Relaxed structures from a DFT study of Re on Ga's site in GaN (P63mc)

They can include metastable forms and reference structures, such as a clean host or a free molecule. Learned potentials proposed many of the starting structures, and made any amorphous part.

A periodic cell (Ga149N150Re, charge +1, net moment 1 μB), relaxed in HSEsol:
300
Lattice="15.8109 0 0 -7.9054 13.6926 0 0 0 15.4283" pbc="T T T"
Ga 3.23 1.848 0.027
Ga 6.337 1.828 0.002
Ga 9.473 1.828 0.002
Ga 12.58 1.848 0.027
Ga -1.603 4.588 0.02
Ga 1.601 4.588 0.021
Ga 4.751 4.573 0.002
Ga 7.905 4.568 0
Ga 11.058 4.573 0.002
Ga -3.165 7.305 0.001
Ga -0.001 7.306 0.001
Ga 3.163 7.305 0.001
Ga 6.325 7.303 -0.001
Ga 9.485 7.303 -0.001
Ga -4.737 10.029 0.001
Ga -1.579 10.04 0
Ga 1.578 10.04 0
Ga 4.735 10.029 0.001
Ga 7.905 10.031 0
Ga -6.304 12.721 0.02
Ga 6.302 12.721 0.02
Ga -3.152 12.776 0.003
Ga -0.001 12.778 0
Ga 3.151 12.776 0.003
N -0.001 1.832 1.865
N 3.166 1.827 1.949
N 6.324 1.826 1.94
N 9.485 1.826 1.94
N 12.643 1.827 1.949
N -1.586 4.566 1.946
N 1.585 4.566 1.946
N 4.743 4.564 1.939
N 7.905 4.565 1.938
N 11.067 4.564 1.939
N -3.163 7.302 1.938
N -0.001 7.302 1.939
N 3.161 7.302 1.938
N 6.324 7.304 1.937
N 9.486 7.304 1.937
N -4.743 10.041 1.939
N -1.582 10.041 1.938
N 1.58 10.041 1.938
N 4.742 10.041 1.939
N 7.905 10.042 1.937
N -6.323 12.774 1.941
N -3.162 12.78 1.94
N -0.001 12.78 1.938
N 3.161 12.78 1.94
N 6.321 12.774 1.941
Ga 1.584 0.906 2.567
Ga 4.751 0.909 2.582
Ga 7.905 0.912 2.575
Ga 11.058 0.909 2.582
Ga 14.225 0.906 2.567
Ga -0.001 3.658 2.562
Ga 3.167 3.656 2.584
Ga 6.326 3.653 2.573
Ga 9.484 3.653 2.573
Ga 12.643 3.656 2.584
Ga -1.582 6.396 2.578
Ga 1.581 6.396 2.578
Ga 4.744 6.392 2.573
Ga 7.905 6.391 2.572
Ga 11.066 6.392 2.573
Ga -3.161 9.128 2.573
Ga -0.001 9.129 2.572
Ga 3.16 9.128 2.573
Ga 6.323 9.127 2.573
Ga 9.487 9.127 2.573
Ga -4.735 11.861 2.58
Ga -1.579 11.865 2.573
Ga 1.578 11.865 2.573
Ga 4.734 11.861 2.58
Ga 7.905 11.86 2.581
N 1.575 0.917 4.501
N 4.742 0.913 4.516
N 7.905 0.913 4.511
N 11.067 0.913 4.516
N 14.234 0.917 4.501
N -0.001 3.647 4.502
N 3.161 3.652 4.517
N 6.324 3.652 4.511
N 9.486 3.652 4.511
N 12.648 3.652 4.517
N -1.581 6.39 4.514
N 1.58 6.39 4.514
N 4.743 6.39 4.51
N 7.905 6.391 4.509
N 11.067 6.39 4.51
N -3.163 9.129 4.51
N -0.001 9.128 4.51
N 3.162 9.129 4.51
N 6.324 9.13 4.51
N 9.486 9.13 4.51
N -4.744 11.868 4.514
N -1.582 11.867 4.51
N 1.58 11.867 4.51
N 4.743 11.868 4.514
N 7.905 11.869 4.514
Ga -0.001 1.828 5.149
Ga 3.161 1.826 5.145
Ga 6.325 1.827 5.145
Ga 9.484 1.827 5.145
Ga 12.648 1.826 5.145
Ga -1.58 4.565 5.145
Ga 1.579 4.565 5.145
Ga 4.745 4.566 5.145
Ga 7.905 4.566 5.143
Ga 11.064 4.566 5.145
Ga -3.164 7.303 5.144
Ga -0.001 7.305 5.145
Ga 3.163 7.303 5.144
Ga 6.324 7.303 5.143
Ga 9.485 7.303 5.143
Ga -4.744 10.04 5.144
Ga -1.581 10.041 5.143
Ga 1.58 10.041 5.143
Ga 4.743 10.04 5.144
Ga 7.905 10.039 5.144
Ga -6.325 12.782 5.145
Ga -3.16 12.779 5.146
Ga -0.001 12.78 5.144
Ga 3.159 12.779 5.146
Ga 6.323 12.781 5.145
N -0.001 1.826 7.087
N 3.159 1.824 7.084
N 6.324 1.827 7.083
N 9.486 1.827 7.083
N 12.651 1.824 7.084
N -1.579 4.563 7.084
N 1.578 4.563 7.084
N 4.743 4.565 7.082
N 7.905 4.565 7.081
N 11.066 4.565 7.082
N -3.163 7.303 7.082
N -0.001 7.303 7.082
N 3.162 7.303 7.082
N 6.324 7.303 7.081
N 9.486 7.303 7.081
N -4.744 10.041 7.082
N -1.582 10.041 7.081
N 1.58 10.041 7.081
N 4.743 10.041 7.082
N 7.905 10.042 7.082
N -6.325 12.783 7.084
N -3.162 12.779 7.083
N -0.001 12.78 7.082
N 3.161 12.779 7.083
N 6.324 12.783 7.084
Ga 1.58 0.914 7.72
Ga 4.745 0.912 7.711
Ga 7.905 0.912 7.713
Ga 11.065 0.912 7.711
Ga 14.229 0.914 7.72
Ga -0.001 3.651 7.72
Ga 3.163 3.653 7.71
Ga 6.325 3.652 7.713
Ga 9.485 3.652 7.713
Ga 12.646 3.653 7.71
Ga -1.582 6.392 7.711
Ga 1.58 6.392 7.711
Ga 4.743 6.391 7.713
Ga 7.905 6.39 7.713
Ga 11.066 6.391 7.713
Ga -3.162 9.129 7.712
Ga -0.001 9.129 7.713
Ga 3.161 9.129 7.712
Ga 6.324 9.128 7.713
Ga 9.486 9.128 7.713
Ga -4.742 11.866 7.711
Ga -1.58 11.866 7.713
Ga 1.579 11.866 7.713
Ga 4.74 11.866 7.711
Ga 7.905 11.866 7.71
N 1.579 0.915 9.67
N 4.745 0.912 9.651
N 7.905 0.912 9.652
N 11.064 0.912 9.651
N 14.231 0.915 9.67
N -0.001 3.648 9.668
N 3.164 3.653 9.651
N 6.324 3.652 9.653
N 9.485 3.652 9.653
N 12.646 3.653 9.651
N -1.582 6.391 9.651
N 1.58 6.391 9.651
N 4.743 6.391 9.653
N 7.905 6.391 9.652
N 11.066 6.391 9.653
N -3.162 9.128 9.652
N -0.001 9.128 9.652
N 3.161 9.128 9.652
N 6.324 9.129 9.653
N 9.486 9.129 9.653
N -4.742 11.866 9.652
N -1.581 11.866 9.653
N 1.58 11.866 9.653
N 4.741 11.866 9.652
N 7.905 11.865 9.652
Ga -0.001 1.826 10.295
Ga 3.172 1.831 10.274
Ga 6.327 1.827 10.281
Ga 9.483 1.827 10.281
Ga 12.637 1.831 10.274
Ga -1.589 4.569 10.277
Ga 1.587 4.569 10.277
Ga 4.746 4.567 10.283
Ga 7.905 4.566 10.283
Ga 11.063 4.567 10.283
Ga -3.164 7.304 10.281
Ga -0.001 7.304 10.282
Ga 3.163 7.304 10.281
Ga 6.324 7.303 10.283
Ga 9.485 7.303 10.283
Ga -4.743 10.038 10.281
Ga -1.581 10.041 10.283
Ga 1.58 10.041 10.283
Ga 4.741 10.038 10.281
Ga 7.905 10.037 10.282
Ga -6.323 12.77 10.275
Ga -3.16 12.779 10.281
Ga -0.001 12.779 10.283
Ga 3.159 12.779 10.281
Ga 6.322 12.77 10.275
N 3.176 1.832 12.219
N 6.327 1.828 12.222
N 9.482 1.828 12.222
N 12.633 1.832 12.219
N -1.591 4.569 12.22
N 1.59 4.569 12.22
N 4.745 4.566 12.225
N 7.905 4.566 12.224
N 11.065 4.566 12.225
N -3.165 7.303 12.222
N -0.001 7.302 12.223
N 3.163 7.303 12.222
N 6.324 7.304 12.223
N 9.485 7.304 12.223
N -4.743 10.038 12.222
N -1.581 10.041 12.223
N 1.58 10.041 12.223
N 4.742 10.038 12.222
N 7.905 10.042 12.225
N -6.322 12.768 12.221
N -3.161 12.78 12.224
N -0.001 12.78 12.223
N 3.16 12.78 12.224
N 6.32 12.768 12.221
N -0.001 1.823 12.286
Ga 1.62 0.894 12.802
Ga 14.19 0.894 12.802
Ga -0.001 3.691 12.829
Ga -4.734 11.857 12.85
Ga 4.732 11.857 12.85
Ga 4.757 0.911 12.852
Ga 7.905 0.912 12.853
Ga 11.053 0.911 12.852
Ga 3.168 3.657 12.855
Ga 6.326 3.653 12.855
Ga 9.483 3.653 12.855
Ga 12.642 3.657 12.855
Ga -1.585 6.398 12.851
Ga 1.584 6.398 12.851
Ga 4.744 6.392 12.854
Ga 7.905 6.391 12.855
Ga 11.065 6.392 12.854
Ga -3.161 9.127 12.853
Ga -0.001 9.129 12.854
Ga 3.159 9.127 12.853
Ga 6.323 9.127 12.853
Ga 9.487 9.127 12.853
Ga -1.579 11.865 12.854
Ga 1.577 11.865 12.854
Ga 7.905 11.861 12.852
N 1.65 0.892 14.785
N 4.758 0.909 14.793
N 7.905 0.91 14.793
N 11.051 0.909 14.793
N 14.159 0.892 14.785
N -0.001 3.669 14.789
N 3.161 3.654 14.799
N 6.324 3.652 14.795
N 9.485 3.652 14.795
N 12.648 3.654 14.799
N -1.581 6.392 14.792
N 1.58 6.392 14.792
N 4.742 6.393 14.794
N 7.905 6.392 14.794
N 11.067 6.393 14.794
N -3.159 9.126 14.793
N -0.001 9.127 14.794
N 3.157 9.126 14.793
N 6.322 9.131 14.794
N 9.487 9.131 14.794
N -4.732 11.858 14.792
N -1.58 11.865 14.794
N 1.578 11.865 14.794
N 4.73 11.858 14.792
N 7.905 11.874 14.796
Re -0.001 1.743 15.26

A periodic cell (Ga149N150Re), relaxed in HSEsol:
300
Lattice="15.8109 0 0 -7.9054 13.6926 0 0 0 15.4283" pbc="T T T"
Ga 3.165 1.824 0.005
Ga 6.32 1.824 0.005
Ga 12.648 1.826 -0.001
Ga -1.582 4.565 0
Ga 11.067 4.565 0
Ga -3.163 7.302 0
Ga -0.001 7.303 -0.001
Ga 3.162 7.303 0
Ga 6.323 7.303 0
Ga 9.486 7.303 -0.001
Ga 1.581 10.041 0
Ga 4.743 10.041 0
Ga 7.904 10.041 0
Ga -3.163 12.784 0.005
Ga 3.162 12.779 0
Ga 6.323 12.779 0
N -0.003 1.827 1.935
N 9.488 1.827 1.935
N 12.648 1.827 1.938
N -1.582 4.565 1.939
N 1.578 4.566 1.935
N 4.743 4.568 1.931
N 7.907 4.566 1.935
N 11.067 4.565 1.939
N -3.163 7.302 1.939
N -0.001 7.302 1.938
N 3.162 7.303 1.939
N 6.323 7.303 1.939
N 9.486 7.302 1.938
N -4.744 10.039 1.935
N -1.582 10.039 1.935
N 1.581 10.041 1.939
N 4.743 10.041 1.939
N 7.904 10.041 1.939
N -6.328 12.778 1.931
N 0.002 12.778 1.931
N 3.162 12.779 1.939
N 6.323 12.779 1.939
N 3.166 1.823 1.953
N 6.319 1.823 1.953
N -3.163 12.785 1.953
Ga 1.573 0.909 2.562
Ga 4.743 0.913 2.6
Ga 7.912 0.909 2.562
Ga 11.068 0.913 2.569
Ga 14.228 0.913 2.569
Ga -0.001 3.652 2.569
Ga 3.161 3.66 2.562
Ga 6.324 3.66 2.562
Ga 9.486 3.652 2.569
Ga 12.648 3.652 2.571
Ga -1.582 6.39 2.571
Ga 1.58 6.391 2.569
Ga 4.743 6.391 2.571
Ga 7.905 6.391 2.569
Ga 11.067 6.39 2.571
Ga -3.163 9.128 2.569
Ga 0 9.128 2.569
Ga 3.162 9.129 2.571
Ga 6.323 9.129 2.571
Ga 9.485 9.128 2.569
Ga -4.751 11.863 2.562
Ga -1.575 11.863 2.562
Ga 1.581 11.866 2.571
Ga 4.743 11.867 2.571
Ga 7.904 11.866 2.571
N 1.564 0.906 4.497
N 7.921 0.906 4.497
N 11.071 0.911 4.507
N 14.225 0.911 4.507
N -0.001 3.652 4.509
N 3.16 3.669 4.497
N 6.326 3.669 4.497
N 9.486 3.652 4.509
N 12.648 3.651 4.51
N -1.582 6.39 4.51
N 1.58 6.394 4.507
N 4.743 6.392 4.511
N 7.905 6.394 4.507
N 11.067 6.39 4.51
N -3.163 9.128 4.509
N 0.003 9.126 4.507
N 3.162 9.129 4.51
N 6.323 9.129 4.51
N 9.482 9.126 4.507
N -4.758 11.856 4.497
N -1.567 11.856 4.497
N 1.582 11.866 4.511
N 4.743 11.866 4.51
N 7.903 11.866 4.511
N 4.743 0.913 4.586
Ga -0.009 1.825 5.14
Ga 3.12 1.85 5.122
Ga 6.366 1.85 5.122
Ga 9.494 1.825 5.14
Ga 12.648 1.826 5.141
Ga -1.582 4.565 5.142
Ga 1.577 4.572 5.14
Ga 4.743 4.565 5.144
Ga 7.908 4.572 5.14
Ga 11.068 4.565 5.142
Ga -3.163 7.302 5.142
Ga -0.001 7.303 5.141
Ga 3.161 7.304 5.142
Ga 6.324 7.304 5.142
Ga 9.486 7.303 5.141
Ga -4.749 10.034 5.14
Ga -1.577 10.034 5.14
Ga 1.581 10.041 5.142
Ga 4.743 10.041 5.142
Ga 7.904 10.041 5.142
Ga -3.163 12.731 5.122
Ga -6.326 12.779 5.144
Ga 0 12.779 5.144
Ga 3.162 12.779 5.142
Ga 6.323 12.779 5.142
N -0.021 1.829 7.079
N 9.506 1.829 7.079
N 12.648 1.828 7.08
N 3.064 1.882 7.053
N 6.422 1.882 7.053
N -1.584 4.566 7.081
N 1.568 4.581 7.079
N 4.743 4.562 7.086
N 7.918 4.581 7.079
N 11.069 4.566 7.081
N -3.163 7.3 7.081
N -0.002 7.302 7.08
N 3.161 7.304 7.082
N 6.324 7.304 7.082
N 9.487 7.302 7.08
N -4.752 10.022 7.079
N -1.574 10.022 7.079
N 1.581 10.041 7.082
N 4.743 10.041 7.082
N 7.904 10.04 7.082
N -3.163 12.667 7.053
N -6.323 12.781 7.086
N -0.003 12.781 7.086
N 3.162 12.78 7.082
N 6.323 12.78 7.082
Re 4.743 0.913 7.474
Ga 1.54 0.913 7.734
Ga 7.945 0.913 7.734
Ga 11.076 0.912 7.716
Ga 14.22 0.912 7.716
Ga -0.005 3.654 7.714
Ga 3.142 3.686 7.734
Ga 6.344 3.686 7.734
Ga 9.49 3.654 7.714
Ga 12.648 3.652 7.714
Ga -1.582 6.39 7.714
Ga 1.576 6.398 7.716
Ga 4.743 6.393 7.715
Ga 7.909 6.398 7.716
Ga 11.068 6.39 7.714
Ga -3.163 9.124 7.714
Ga 0.005 9.121 7.716
Ga 3.163 9.129 7.714
Ga 6.322 9.129 7.714
Ga 9.481 9.121 7.716
Ga -4.764 11.832 7.734
Ga -1.562 11.832 7.734
Ga 1.583 11.866 7.715
Ga 4.743 11.866 7.714
Ga 7.902 11.866 7.715
N 4.743 0.913 9.595
N 1.572 0.911 9.663
N 7.913 0.911 9.663
N 11.068 0.913 9.655
N 14.228 0.913 9.655
N -0.001 3.652 9.654
N 3.159 3.659 9.663
N 6.326 3.659 9.663
N 9.487 3.652 9.654
N 12.648 3.651 9.653
N -1.582 6.39 9.653
N 1.58 6.391 9.655
N 4.743 6.391 9.654
N 7.906 6.391 9.655
N 11.067 6.39 9.653
N -3.163 9.128 9.654
N 0 9.127 9.655
N 3.162 9.129 9.653
N 6.323 9.129 9.653
N 9.485 9.127 9.655
N -4.749 11.861 9.663
N -1.576 11.861 9.663
N 1.581 11.867 9.654
N 4.743 11.867 9.653
N 7.904 11.867 9.654
Ga -0.003 1.828 10.292
Ga 3.177 1.817 10.261
Ga 6.308 1.817 10.262
Ga 9.488 1.828 10.292
Ga 12.648 1.826 10.288
Ga -1.582 4.565 10.285
Ga 1.577 4.565 10.292
Ga 4.743 4.565 10.292
Ga 7.908 4.565 10.292
Ga 11.068 4.565 10.285
Ga -3.163 7.302 10.285
Ga -0.001 7.303 10.288
Ga 3.161 7.303 10.286
Ga 6.324 7.303 10.286
Ga 9.486 7.303 10.288
Ga -4.743 10.038 10.292
Ga -1.582 10.038 10.292
Ga 1.581 10.041 10.286
Ga 4.743 10.041 10.286
Ga 7.904 10.041 10.286
Ga -6.326 12.779 10.292
Ga -3.163 12.798 10.261
Ga 0 12.779 10.292
Ga 3.162 12.78 10.286
Ga 6.323 12.78 10.286
N -0.002 1.827 12.229
N 3.163 1.825 12.215
N 6.322 1.825 12.215
N 9.487 1.827 12.229
N 12.648 1.826 12.226
N -1.582 4.565 12.224
N 1.579 4.565 12.229
N 4.743 4.565 12.23
N 7.906 4.565 12.229
N 11.068 4.565 12.224
N -3.163 7.302 12.224
N -0.001 7.303 12.226
N 3.161 7.303 12.225
N 6.324 7.303 12.225
N 9.486 7.303 12.226
N -4.744 10.04 12.229
N -1.582 10.04 12.229
N 1.581 10.041 12.225
N 4.743 10.041 12.225
N 7.904 10.041 12.225
N -6.326 12.78 12.23
N -3.163 12.782 12.215
N 0 12.78 12.23
N 3.162 12.78 12.225
N 6.323 12.78 12.225
Ga 1.585 0.916 12.854
Ga 4.743 0.913 12.852
Ga 7.9 0.916 12.854
Ga 11.067 0.912 12.858
Ga 14.229 0.912 12.858
Ga 3.161 3.646 12.854
Ga 6.324 3.646 12.854
Ga -0.002 3.652 12.858
Ga 9.487 3.652 12.858
Ga 12.648 3.652 12.857
Ga -1.582 6.39 12.857
Ga 1.581 6.391 12.858
Ga 4.743 6.391 12.857
Ga 7.904 6.391 12.858
Ga 11.067 6.39 12.857
Ga -3.163 9.127 12.858
Ga 0 9.129 12.858
Ga 3.162 9.129 12.857
Ga 6.323 9.129 12.857
Ga 9.485 9.129 12.858
Ga -4.739 11.87 12.854
Ga -1.586 11.87 12.854
Ga 1.581 11.867 12.857
Ga 4.743 11.867 12.857
Ga 7.904 11.867 12.857
N 1.583 0.915 14.797
N 4.743 0.913 14.796
N 7.902 0.915 14.797
N 11.067 0.912 14.796
N 14.229 0.912 14.796
N 3.161 3.649 14.797
N 6.324 3.649 14.797
N -0.002 3.652 14.796
N 9.487 3.652 14.796
N 12.648 3.652 14.796
N -1.582 6.39 14.796
N 1.581 6.391 14.796
N 4.743 6.391 14.795
N 7.904 6.391 14.796
N 11.067 6.39 14.796
N -3.163 9.127 14.796
N 0 9.128 14.796
N 3.162 9.129 14.796
N 6.323 9.129 14.796
N 9.485 9.128 14.796
N -4.741 11.868 14.797
N -1.585 11.868 14.797
N 1.582 11.866 14.795
N 4.743 11.867 14.796
N 7.903 11.866 14.795
Ga -0.001 1.826 15.424
Ga 9.486 1.826 15.424
Ga 1.58 4.564 15.424
Ga 4.743 4.565 15.422
Ga 7.905 4.564 15.424
Ga -4.744 10.041 15.424
Ga -1.582 10.041 15.424
Ga -6.326 12.779 15.422
Ga 0 12.779 15.422
